Relaxed surfaces of SrLiPd4 (Cmmm)

Miller indices refer to the conventional cell with roughly a = 5.3 Å, b = 9.2 Å, c = 4.3 Å. A slab's termination, or an adsorbate's site, needn't be the most stable one. Unless it was free, the lattice is the bulk crystal's, which may come from another functional.

A (010) slab (8 Li, 32 Pd and 8 Sr atoms), relaxed in LDA:
48
Lattice="5.2972 0 0 0 8.7305 0 0 0 33.1783" pbc="T T F"
Li 2.649 6.299 7.827
Sr 0 0.326 7.974
Pd 2.649 8.719 9.195
Pd 2.649 4.349 9.384
Pd 1.341 2.151 9.918
Pd 3.956 2.151 9.918
Pd 0 4.363 9.936
Pd 1.317 6.585 9.883
Pd 3.98 6.585 9.883
Pd 0 8.723 10.774
Li 0 2.365 12.082
Li 0 6.352 12.086
Sr 2.649 8.726 12.143
Sr 2.649 4.369 12.151
Pd 0 8.726 13.572
Pd 0 4.361 13.851
Pd 1.327 2.165 14.337
Pd 3.97 2.165 14.337
Pd 1.328 6.558 14.332
Pd 3.97 6.558 14.332
Pd 2.649 4.362 15.067
Pd 2.649 8.726 15.089
Sr 0 8.725 16.505
Li 2.649 2.179 16.59
Li 2.649 6.544 16.588
Sr 0 4.36 16.673
Pd 2.649 4.361 18.089
Pd 2.649 8.727 18.112
Pd 1.328 2.193 18.846
Pd 3.97 2.193 18.846
Pd 1.327 6.53 18.841
Pd 3.97 6.53 18.841
Pd 0 8.727 19.328
Pd 0 4.361 19.606
Sr 2.649 0.004 21.027
Sr 2.649 4.361 21.035
Li 0 1.987 21.093
Li 0 6.73 21.096
Pd 0 4.358 22.404
Pd 0 8.728 23.242
Pd 1.317 2.22 23.296
Pd 3.98 2.22 23.296
Pd 1.341 6.516 23.26
Pd 3.956 6.516 23.26
Pd 2.649 8.714 23.794
Pd 2.649 4.354 23.983
Sr 0 4.691 25.204
Li 2.649 1.934 25.351

A (010) slab (4 Li, 16 Pd and 4 Sr atoms), relaxed in LDA with the first 12 atoms held:
24
Lattice="4.3652 0 0 0 5.2972 0 0 0 31.6611" pbc="T T F"
Pd 0 2.649 12.145
Pd 2.183 1.324 12.85
Pd 2.183 3.973 12.85
Pd 0 0 13.555
Li 2.183 0 15.072
Sr 0 2.649 15.072
Pd 0 0 16.589
Pd 2.183 1.324 17.294
Pd 2.183 3.973 17.294
Pd 0 2.649 17.999
Sr 0 0 19.517
Li 2.183 2.649 19.517
Pd 0 0 7.823
Pd 2.183 1.303 8.422
Pd 2.183 3.994 8.422
Pd 0 2.649 8.53
Li 2.183 2.649 10.523
Sr 0 0 10.594
Pd 0 2.649 20.944
Pd 2.183 1.342 21.834
Pd 2.183 3.955 21.834
Pd 0 0 22.467
Sr 0 2.649 23.762
Li 2.183 0 23.902

A (041) slab (12 Li, 48 Pd and 12 Sr atoms), relaxed in LDA:
72
Lattice="10.1484 0 0 -2.765 10.2272 0 0 0 27.2825" pbc="T T F"
Sr 0.469 0.128 7.758
Li 7.594 2.289 8.593
Li 6.365 6.963 8.605
Pd 5.057 1.412 8.696
Pd 1.882 4.605 8.727
Pd 3.72 6.461 8.72
Pd 1.192 7.209 8.723
Pd 2.531 2.085 8.792
Pd 0.49 9.723 8.776
Pd 0.008 2.805 9.059
Pd -1.312 7.848 9.144
Sr 3.459 9.164 9.634
Pd -0.377 5.398 9.727
Sr 4.781 4.047 9.856
Pd 1.29 0.331 10.395
Pd 8.878 1.026 10.5
Pd 6.792 8.707 10.524
Pd 8.158 3.583 10.636
Pd 7.472 6.149 10.665
Li 3.77 1 10.774
Li 2.224 6.105 10.753
Pd 6.373 1.664 10.989
Pd 4.958 6.893 10.993
Sr 1.14 3.138 11.589
Sr -0.112 8.131 11.666
Pd 4.888 9.574 12.16
Pd 6.351 4.448 12.368
Li -1.216 5.174 12.523
Li -2.759 10.218 12.628
Pd 5.154 0.022 12.699
Pd 4.504 2.578 12.687
Pd 3.818 5.159 12.673
Pd 3.097 7.702 12.676
Pd 2.607 0.732 13.026
Pd 1.323 5.836 13.217
Sr 7.665 2.041 13.639
Sr 6.25 7.208 13.643
Pd 2.443 3.413 14.066
Pd 1.159 8.517 14.256
Pd 0.669 1.547 14.606
Pd -0.052 4.09 14.609
Pd -0.738 6.671 14.596
Pd -1.389 9.227 14.584
Li 3.76 9.259 14.655
Li 4.982 4.075 14.759
Pd 7.563 4.801 14.915
Pd 6.262 9.903 15.122
Sr 3.878 1.118 15.616
Sr 2.626 6.111 15.693
Pd 8.956 2.356 16.289
Pd 7.541 7.585 16.294
Li 1.542 3.144 16.529
Li -0.004 8.249 16.508
Pd 6.442 3.1 16.618
Pd 5.756 5.666 16.647
Pd 7.122 0.542 16.759
Pd 5.037 8.223 16.783
Pd 2.476 8.918 16.888
Sr -1.015 5.203 17.426
Sr 0.307 0.085 17.649
Pd 4.143 3.851 17.555
Pd 5.078 1.401 18.138
Pd 3.758 6.444 18.223
Pd 1.235 7.164 18.49
Pd 0.511 9.753 18.507
Pd 2.574 2.04 18.56
Pd 0.046 2.788 18.562
Pd 1.884 4.644 18.556
Pd -1.291 7.837 18.587
Li 7.55 2.286 18.678
Li 6.32 6.96 18.69
Sr 3.297 9.121 19.525

A (130) slab (10 Li, 40 Pd and 10 Sr atoms), relaxed in LDA:
60
Lattice="8.7305 0 0 0 9.1044 0 0 0 28.3299" pbc="T T F"
Li 2.183 1.629 7.572
Pd 2.183 6.742 8.067
Sr 0.119 4.642 8.985
Sr 4.246 4.642 8.985
Pd 0.008 1.482 9.134
Pd 4.357 1.482 9.134
Pd 4.387 7.744 9.105
Pd 8.709 7.744 9.105
Pd 6.548 0.064 9.151
Pd 2.183 0.013 9.266
Pd 2.183 2.467 10.186
Pd 6.548 2.459 10.171
Li 6.548 6.982 10.318
Li 2.183 6.928 10.44
Pd 4.371 3.21 11.487
Pd 8.725 3.21 11.487
Pd 6.548 4.719 11.479
Sr 4.401 0.138 11.65
Sr 8.695 0.138 11.65
Pd 2.183 4.689 11.59
Pd 4.368 6.196 11.577
Pd 8.727 6.196 11.577
Li 2.183 2.451 12.828
Li 6.548 2.477 12.795
Pd 2.183 6.96 12.941
Pd 6.548 6.965 12.904
Pd 2.183 0.206 14.171
Pd 6.548 0.219 14.159
Pd 0.004 1.747 14.172
Pd 4.361 1.747 14.172
Sr 0 4.765 14.165
Sr 4.365 4.765 14.165
Pd 4.37 7.783 14.158
Pd 8.726 7.783 14.158
Pd 2.183 2.565 15.426
Pd 6.548 2.57 15.389
Li 2.183 7.053 15.535
Li 6.548 7.079 15.502
Sr 0.036 0.287 16.68
Sr 4.329 0.287 16.68
Pd 6.548 4.841 16.74
Pd 0.003 3.334 16.752
Pd 4.362 3.334 16.752
Pd 0.006 6.32 16.842
Pd 4.359 6.32 16.842
Pd 2.183 4.811 16.851
Li 6.548 2.602 17.889
Li 2.183 2.547 18.012
Pd 6.548 7.062 18.144
Pd 2.183 7.071 18.158
Pd 6.548 0.412 19.064
Pd 2.183 0.362 19.179
Pd 0.022 1.786 19.225
Pd 4.343 1.786 19.225
Pd 4.373 8.048 19.196
Pd 8.722 8.048 19.196
Sr 4.484 4.887 19.345
Sr 8.612 4.887 19.345
Pd 6.548 2.788 20.263
Li 6.548 7.901 20.758

A (131) slab (10 Li, 40 Pd and 10 Sr atoms), relaxed in LDA:
60
Lattice="6.8641 0 0 1.4642 13.4594 0 0 0 26.5244" pbc="T T F"
Pd 0.299 0.365 7.928
Li 2.182 4.992 8.7
Li 2.884 11.689 8.698
Sr 6.429 11.912 8.745
Pd 2.683 0.635 8.918
Pd 5.137 1.612 8.915
Sr 5.635 5.157 8.856
Pd 5.889 8.275 8.92
Pd 0.699 2.74 8.97
Pd 1.434 9.289 8.98
Pd 3.404 7.291 9.071
Pd 3.158 3.022 9.904
Pd 3.891 9.716 9.894
Pd 6.304 9.947 10.894
Li 4.156 0.898 11.046
Pd 5.577 3.194 10.98
Pd 1.114 4.316 11
Pd 3.542 5.379 11.011
Pd 1.865 10.942 10.992
Pd 4.297 12.095 10.957
Sr 0.702 0.838 11.05
Li 4.919 7.655 11.099
Sr 1.431 7.607 11.2
Pd 6.674 12.228 12.118
Pd 5.918 5.517 12.171
Pd 3.162 0.02 13.24
Pd 5.548 1.169 13.244
Pd 2.241 12.376 13.154
Sr 3.508 3.388 13.262
Li 6.94 3.388 13.262
Pd 1.468 5.608 13.28
Pd 3.854 6.757 13.284
Sr 4.24 10.118 13.262
Li 7.672 10.118 13.262
Pd 6.239 7.86 13.37
Pd 1.099 1.26 14.353
Pd 1.806 8.008 14.406
Sr 7.05 12.63 15.324
Li 3.562 12.581 15.425
Pd 3.475 1.398 15.513
Pd 5.902 2.461 15.524
Pd 1.44 3.583 15.544
Li 2.86 5.879 15.478
Sr 6.314 5.939 15.474
Pd 6.616 9.294 15.533
Pd 4.183 8.141 15.567
Pd 2.176 10.289 15.63
Pd 3.859 3.755 16.621
Pd 4.59 10.52 16.63
Pd 7.047 10.947 17.544
Pd 5.076 12.945 17.454
Pd 6.318 4.037 17.554
Pd 1.879 5.165 17.609
Pd 4.333 6.142 17.606
Pd 2.591 11.961 17.605
Sr 1.381 1.62 17.668
Li 4.835 1.785 17.825
Sr 2.052 8.325 17.78
Li 5.597 8.547 17.826
Pd 6.717 6.412 18.597
